Relaxed crystal structures

SrGe3 (I4/mmm), relaxed in r2SCAN+rVV10:
{"group": "I4/mmm", "cell": {"a": 7.715, "c": 12.045}, "sites": [["Sr", "4d", 0, 0.5, 0.25], ["Sr", "4e", 0, 0, 0.1718], ["Ge", "8i", 0.3377, 0, 0], ["Ge", "16m", 0.1818, 0.1818, 0.395]]}

CaGe3 (I4/mmm), relaxed in r2SCAN+rVV10:
{"group": "I4/mmm", "cell": {"a": 7.636, "c": 11.23}, "sites": [["Ca", "4d", 0, 0.5, 0.25], ["Ca", "4e", 0, 0, 0.1667], ["Ge", "8i", 0.3331, 0, 0], ["Ge", "16m", 0.1823, 0.1823, 0.3851]]}

LaGe3 (R-3m), relaxed in r2SCAN+rVV10:
{"group": "R-3m", "cell": {"a": 6.393, "c": 22.033}, "sites": [["La", "3a", 0, 0, 0], ["La", "6c", 0, 0, 0.2163], ["Ge", "9e", 0.5, 0, 0], ["Ge", "18h", 0.1366, 0.8634, 0.5576]]}

LaGe3 (Cmcm), relaxed in r2SCAN+rVV10:
{"group": "Cmcm", "cell": {"a": 4.1, "b": 22.564, "c": 3.968}, "sites": [["La", "4c", 0, 0.0871, 0.25], ["Ge", "4c", 0, 0.4668, 0.25], ["Ge", "4c", 0, 0.6941, 0.25], ["Ge", "4c", 0, 0.8033, 0.25]]}

PaGe3 (Pm-3m), relaxed in r2SCAN+rVV10:
{"group": "Pm-3m", "cell": {"a": 4.238}, "sites": [["Pa", "1a", 0, 0, 0], ["Ge", "3c", 0, 0.5, 0.5]]}
